Relaxed structures from a DFT study of Ru on Ni's site at the 1/2⟨110⟩ edge dislocation in Ni (Fm-3m)

They can include metastable forms and reference structures, such as a clean host or a free molecule. Learned potentials proposed many of the starting structures, and made any amorphous part.

The defect in the perfect supercell (Ni287Ru, net moment 184.9 μB), relaxed in RPBE with the first 48 atoms held:
288
Lattice="20.1097 0 0 10.0548 18.4719 0 0 0 8.7077" pbc="T T T"
Ni 5.027 6.157 0
Ni 7.541 6.157 0
Ni 10.055 6.157 0
Ni 12.569 6.157 0
Ni 8.798 2.052 0.726
Ni 16.339 8.21 0.726
Ni 18.853 8.21 0.726
Ni 21.367 8.21 0.726
Ni 18.853 14.367 0.726
Ni 7.541 4.105 1.451
Ni 10.055 4.105 1.451
Ni 17.596 10.262 1.451
Ni 20.11 10.262 1.451
Ni 8.798 0 2.177
Ni 6.284 6.157 2.177
Ni 8.798 6.157 2.177
Ni 11.312 6.157 2.177
Ni 18.853 12.315 2.177
Ni 15.082 8.21 2.903
Ni 17.596 8.21 2.903
Ni 20.11 8.21 2.903
Ni 22.623 8.21 2.903
Ni 8.798 4.105 3.628
Ni 18.853 10.262 3.628
Ni 5.027 6.157 4.354
Ni 7.541 6.157 4.354
Ni 10.055 6.157 4.354
Ni 12.569 6.157 4.354
Ni 8.798 2.052 5.08
Ni 16.339 8.21 5.08
Ni 18.853 8.21 5.08
Ni 21.367 8.21 5.08
Ni 18.853 14.367 5.08
Ni 7.541 4.105 5.805
Ni 10.055 4.105 5.805
Ni 17.596 10.262 5.805
Ni 20.11 10.262 5.805
Ni 8.798 0 6.531
Ni 6.284 6.157 6.531
Ni 8.798 6.157 6.531
Ni 11.312 6.157 6.531
Ni 18.853 12.315 6.531
Ni 15.082 8.21 7.257
Ni 17.596 8.21 7.257
Ni 20.11 8.21 7.257
Ni 22.623 8.21 7.257
Ni 8.798 4.105 7.982
Ni 18.853 10.262 7.982
Ni 0.011 0.02 0.004
Ni 2.52 0.003 0
Ni 5.031 0.001 0.001
Ni 7.542 0.001 0.001
Ni 10.054 0.001 0
Ni 12.565 0.001 0.001
Ni 15.075 0.004 0
Ni 17.584 0.019 0.004
Ni 15.082 6.159 0
Ni 20.11 6.16 -0.001
Ni 22.624 6.159 0
Ni 7.54 12.308 0.003
Ni 10.056 12.308 0.003
Ni 12.57 12.312 0
Ni 15.083 12.314 0
Ni 17.596 12.314 0
Ni 20.109 12.314 0
Ni 22.622 12.314 -0.001
Ni 25.136 12.313 0
Ni 1.265 2.066 0.728
Ni 3.773 2.054 0.726
Ni 6.286 2.053 0.726
Ni 11.311 2.053 0.726
Ni 13.823 2.054 0.726
Ni 16.331 2.066 0.728
Ni 18.853 2.06 0.724
Ni 6.284 8.208 0.727
Ni 8.798 8.208 0.727
Ni 11.312 8.208 0.727
Ni 13.825 8.21 0.726
Ni 23.88 8.21 0.726
Ni 8.797 14.349 0.74
Ni 11.319 14.361 0.73
Ni 13.829 14.366 0.725
Ni 16.341 14.367 0.725
Ni 21.364 14.367 0.725
Ni 23.876 14.367 0.725
Ni 26.386 14.361 0.73
Ni 17.595 4.109 1.449
Ni 20.111 4.109 1.449
Ni 12.578 16.42 1.449
Ni 25.127 16.42 1.449
Ni 2.517 4.111 1.452
Ni 5.029 4.106 1.452
Ni 12.567 4.106 1.452
Ni 15.079 4.111 1.452
Ni 7.541 10.259 1.454
Ni 10.055 10.259 1.454
Ni 12.569 10.261 1.452
Ni 15.083 10.262 1.451
Ni 22.623 10.262 1.451
Ni 25.137 10.261 1.452
Ni 10.066 16.42 1.468
Ni 15.087 16.42 1.451
Ni 17.597 16.419 1.452
Ni 20.108 16.42 1.452
Ni 22.619 16.42 1.451
Ni 27.638 16.42 1.468
Ni 1.262 0.003 2.177
Ni 3.775 0.001 2.178
Ni 6.286 0.001 2.178
Ni 11.31 0.001 2.178
Ni 13.821 0.002 2.178
Ni 16.333 0.004 2.177
Ni 18.853 0.007 2.18
Ni 3.771 6.158 2.177
Ni 13.825 6.158 2.177
Ni 16.339 6.16 2.177
Ni 18.853 6.16 2.176
Ni 21.367 6.159 2.176
Ni 8.798 12.301 2.188
Ni 11.312 12.312 2.179
Ni 13.826 12.314 2.177
Ni 16.34 12.314 2.176
Ni 21.366 12.314 2.176
Ni 23.879 12.314 2.176
Ni 26.394 12.312 2.179
Ni 2.516 2.054 2.903
Ni 5.029 2.053 2.904
Ni 7.542 2.053 2.903
Ni 10.054 2.053 2.903
Ni 12.567 2.054 2.903
Ni 15.08 2.055 2.903
Ni 17.595 2.056 2.899
Ni 20.111 2.056 2.899
Ni 5.027 8.209 2.903
Ni 7.541 8.208 2.904
Ni 10.055 8.208 2.904
Ni 12.569 8.209 2.903
Ni 10.057 14.364 2.908
Ni 12.572 14.366 2.903
Ni 15.085 14.367 2.902
Ni 17.597 14.367 2.902
Ni 20.109 14.367 2.902
Ni 22.621 14.367 2.902
Ni 25.134 14.367 2.903
Ni 27.648 14.364 2.908
Ni 3.772 4.106 3.629
Ni 6.285 4.105 3.629
Ni 11.311 4.105 3.628
Ni 13.824 4.106 3.629
Ni 16.339 4.107 3.627
Ni 18.853 4.111 3.623
Ni 21.367 4.107 3.627
Ni 6.284 10.26 3.63
Ni 8.798 10.256 3.634
Ni 11.312 10.26 3.63
Ni 13.827 10.261 3.628
Ni 16.34 10.262 3.628
Ni 21.366 10.262 3.628
Ni 23.879 10.261 3.628
Ni 11.329 16.419 3.628
Ni 13.83 16.419 3.628
Ni 16.341 16.419 3.628
Ni 18.853 16.419 3.628
Ni 21.364 16.419 3.628
Ni 23.875 16.42 3.628
Ni 26.377 16.42 3.628
Ni 28.908 16.419 3.628
Ni 0.003 0.003 4.348
Ni 17.593 0.003 4.348
Ni 2.517 0 4.353
Ni 5.03 0 4.355
Ni 7.542 0 4.354
Ni 10.054 0 4.354
Ni 12.566 0 4.354
Ni 15.079 0.001 4.353
Ni 15.082 6.158 4.354
Ni 17.596 6.159 4.353
Ni 20.11 6.159 4.353
Ni 22.623 6.158 4.354
Ni 7.54 12.311 4.357
Ni 10.056 12.311 4.357
Ni 12.571 12.312 4.354
Ni 15.084 12.314 4.353
Ni 17.597 12.314 4.354
Ni 20.109 12.314 4.354
Ni 22.622 12.314 4.353
Ni 25.135 12.312 4.354
Ni 1.257 2.054 5.077
Ni 3.771 2.053 5.08
Ni 6.285 2.053 5.08
Ni 11.311 2.053 5.08
Ni 13.825 2.053 5.08
Ni 16.339 2.055 5.077
Ni 18.853 2.066 5.068
Ni 6.284 8.208 5.08
Ni 8.798 8.207 5.081
Ni 11.312 8.207 5.08
Ni 13.826 8.209 5.08
Ni 23.88 8.209 5.08
Ni 8.798 14.36 5.076
Ni 11.317 14.363 5.079
Ni 13.83 14.365 5.079
Ni 16.341 14.366 5.079
Ni 21.365 14.366 5.079
Ni 23.875 14.366 5.079
Ni 26.388 14.363 5.079
Ni 2.514 4.106 5.804
Ni 5.028 4.105 5.805
Ni 12.568 4.105 5.805
Ni 15.082 4.106 5.804
Ni 17.596 4.108 5.803
Ni 20.11 4.108 5.803
Ni 7.54 10.258 5.807
Ni 10.056 10.258 5.807
Ni 12.572 10.256 5.804
Ni 15.083 10.261 5.805
Ni 22.622 10.261 5.805
Ni 25.134 10.256 5.804
Ni 10.067 16.418 5.788
Ni 12.578 16.418 5.807
Ni 15.087 16.419 5.805
Ni 17.598 16.419 5.805
Ni 20.108 16.419 5.805
Ni 22.619 16.419 5.805
Ni 25.127 16.419 5.807
Ni 27.639 16.419 5.787
Ni 1.265 0.006 6.526
Ni 3.775 0 6.531
Ni 6.286 0 6.531
Ni 11.31 0 6.531
Ni 13.822 0.001 6.531
Ni 16.331 0.006 6.526
Ni 18.853 0.018 6.516
Ni 3.77 6.157 6.531
Ni 13.826 6.157 6.531
Ni 16.339 6.159 6.53
Ni 18.853 6.159 6.53
Ni 21.367 6.159 6.53
Ni 8.798 12.307 6.532
Ni 11.32 12.3 6.528
Ni 13.828 12.312 6.53
Ni 16.34 12.314 6.53
Ni 21.365 12.314 6.53
Ni 23.878 12.313 6.53
Ni 26.386 12.301 6.528
Ni 2.515 2.054 7.256
Ni 5.029 2.053 7.257
Ni 7.542 2.053 7.257
Ni 10.055 2.053 7.257
Ni 12.568 2.053 7.257
Ni 15.081 2.055 7.256
Ni 17.595 2.059 7.254
Ni 20.111 2.059 7.254
Ni 5.027 8.208 7.257
Ni 7.541 8.207 7.258
Ni 10.055 8.207 7.258
Ni 12.569 8.208 7.257
Ni 10.067 14.348 7.252
Ni 27.64 14.348 7.252
Ni 12.575 14.363 7.256
Ni 15.086 14.366 7.256
Ni 17.597 14.366 7.256
Ni 20.108 14.366 7.256
Ni 22.619 14.366 7.256
Ni 25.13 14.363 7.256
Ni 3.771 4.106 7.982
Ni 6.285 4.105 7.982
Ni 11.311 4.105 7.982
Ni 13.825 4.106 7.982
Ni 16.338 4.108 7.981
Ni 18.853 4.11 7.98
Ni 21.367 4.108 7.981
Ni 6.283 10.259 7.983
Ni 8.798 10.257 7.984
Ni 11.313 10.259 7.983
Ni 13.826 10.261 7.982
Ni 16.34 10.262 7.982
Ni 21.366 10.262 7.982
Ni 23.88 10.261 7.982
Ni 11.334 16.419 7.982
Ni 13.843 16.419 7.982
Ni 16.347 16.419 7.982
Ni 18.853 16.419 7.982
Ni 21.359 16.42 7.982
Ni 23.863 16.42 7.982
Ni 26.371 16.419 7.981
Ru 28.908 16.419 7.982
Ni 17.596 6.16 8.707
